Relaxed structures: Sr3Sc2O6

In Sr3Sc2O6, every Sr atom was replaced by Ca or Pb. Each began in the structure of Sr3Sc2O6, and the atoms and the lattice relaxed within its symmetry.

Sr3Sc2O6 (I4/mmm), relaxed in PBEsol (VASP):
{"group": "I4/mmm", "cell": {"a": 4.043, "c": 19.954}, "sites": [["O", "4e", 0, 0, 0.301], ["O", "8g", 0, 0.5, 0.0823], ["Sc", "4e", 0, 0, 0.3988], ["Sr", "2a", 0, 0, 0], ["Sr", "4e", 0, 0, 0.1809]]}

Sr3Sc2O6 (I4/mmm), relaxed in SG4 (VASP):
{"group": "I4/mmm", "cell": {"a": 4.047, "c": 19.963}, "sites": [["O", "4e", 0, 0, 0.3011], ["O", "8g", 0, 0.5, 0.0824], ["Sc", "4e", 0, 0, 0.3987], ["Sr", "2a", 0, 0, 0], ["Sr", "4e", 0, 0, 0.1808]]}

Sr3Sc2O6 (I4/mmm), relaxed in WC (SIESTA):
{"group": "I4/mmm", "cell": {"a": 4.039, "c": 19.981}, "sites": [["O", "4e", 0, 0, 0.3014], ["O", "8g", 0, 0.5, 0.0824], ["Sc", "4e", 0, 0, 0.3988], ["Sr", "2a", 0, 0, 0], ["Sr", "4e", 0, 0, 0.1807]]}

Ca3Sc2O6 (I4/mmm), unstable to distortion according to a learned potential, relaxed in SG4 (VASP):
{"group": "I4/mmm", "cell": {"a": 3.98, "c": 18.887}, "sites": [["Ca", "2a", 0, 0, 0], ["Ca", "4e", 0, 0, 0.1813], ["O", "4e", 0, 0, 0.2967], ["O", "8g", 0, 0.5, 0.08], ["Sc", "4e", 0, 0, 0.3994]]}

Ca3Sc2O6 (I4/mmm), unstable to distortion according to a learned potential, relaxed in WC (SIESTA):
{"group": "I4/mmm", "cell": {"a": 3.973, "c": 18.894}, "sites": [["Ca", "2a", 0, 0, 0], ["Ca", "4e", 0, 0, 0.1813], ["O", "4e", 0, 0, 0.297], ["O", "8g", 0, 0.5, 0.0799], ["Sc", "4e", 0, 0, 0.3996]]}

Pb3Sc2O6 (I4/mmm), unstable to distortion according to a learned potential, relaxed in PBEsol (VASP):
{"group": "I4/mmm", "cell": {"a": 4.055, "c": 20.281}, "sites": [["O", "4e", 0, 0, 0.2999], ["O", "8g", 0, 0.5, 0.0831], ["Pb", "2a", 0, 0, 0], ["Pb", "4e", 0, 0, 0.1832], ["Sc", "4e", 0, 0, 0.3971]]}

Pb3Sc2O6 (I4/mmm), unstable to distortion according to a learned potential, relaxed in r2SCAN (VASP):
{"group": "I4/mmm", "cell": {"a": 4.079, "c": 20.426}, "sites": [["O", "4e", 0, 0, 0.2999], ["O", "8g", 0, 0.5, 0.0835], ["Pb", "2a", 0, 0, 0], ["Pb", "4e", 0, 0, 0.1839], ["Sc", "4e", 0, 0, 0.3971]]}

Pb3Sc2O6 (I4/mmm), unstable to distortion according to a learned potential, relaxed in SG4 (VASP):
{"group": "I4/mmm", "cell": {"a": 4.057, "c": 20.272}, "sites": [["O", "4e", 0, 0, 0.2999], ["O", "8g", 0, 0.5, 0.0832], ["Pb", "2a", 0, 0, 0], ["Pb", "4e", 0, 0, 0.1831], ["Sc", "4e", 0, 0, 0.3971]]}

Pb3Sc2O6 (I4/mmm), unstable to distortion according to a learned potential, relaxed in WC (SIESTA):
{"group": "I4/mmm", "cell": {"a": 4.056, "c": 20.426}, "sites": [["O", "4e", 0, 0, 0.3011], ["O", "8g", 0, 0.5, 0.0834], ["Pb", "2a", 0, 0, 0], ["Pb", "4e", 0, 0, 0.1825], ["Sc", "4e", 0, 0, 0.3972]]}

Ca3Sc2O6 (I4/mmm), held on the lattice of Sr3Sc2O6, relaxed in HSE06 (VASP):
{"group": "I4/mmm", "cell": {"a": 4.061, "c": 20.122}, "sites": [["Ca", "2a", 0, 0, 0], ["Ca", "4e", 0, 0, 0.185], ["O", "4e", 0, 0, 0.2983], ["O", "8g", 0, 0.5, 0.0818], ["Sc", "4e", 0, 0, 0.3975]]}

Ca3Sc2O6 (I4/mmm), held on the lattice of Sr3Sc2O6, relaxed in PBEsol (VASP):
{"group": "I4/mmm", "cell": {"a": 4.043, "c": 19.954}, "sites": [["Ca", "2a", 0, 0, 0], ["Ca", "4e", 0, 0, 0.1845], ["O", "4e", 0, 0, 0.2979], ["O", "8g", 0, 0.5, 0.0812], ["Sc", "4e", 0, 0, 0.3978]]}

Ca3Sc2O6 (I4/mmm), held on the lattice of Sr3Sc2O6, relaxed in r2SCAN (VASP):
{"group": "I4/mmm", "cell": {"a": 4.067, "c": 20.112}, "sites": [["Ca", "2a", 0, 0, 0], ["Ca", "4e", 0, 0, 0.1844], ["O", "4e", 0, 0, 0.2983], ["O", "8g", 0, 0.5, 0.0814], ["Sc", "4e", 0, 0, 0.3979]]}

Ca3Sc2O6 (I4/mmm), held on the lattice of Sr3Sc2O6, relaxed in SG4 (VASP):
{"group": "I4/mmm", "cell": {"a": 4.047, "c": 19.963}, "sites": [["Ca", "2a", 0, 0, 0], ["Ca", "4e", 0, 0, 0.1844], ["O", "4e", 0, 0, 0.298], ["O", "8g", 0, 0.5, 0.0813], ["Sc", "4e", 0, 0, 0.3977]]}

Ca3Sc2O6 (I4/mmm), held on the lattice of Sr3Sc2O6, relaxed in WC (SIESTA):
{"group": "I4/mmm", "cell": {"a": 4.039, "c": 19.983}, "sites": [["Ca", "2a", 0, 0, 0], ["Ca", "4e", 0, 0, 0.1842], ["O", "4e", 0, 0, 0.2983], ["O", "8g", 0, 0.5, 0.0812], ["Sc", "4e", 0, 0, 0.3979]]}
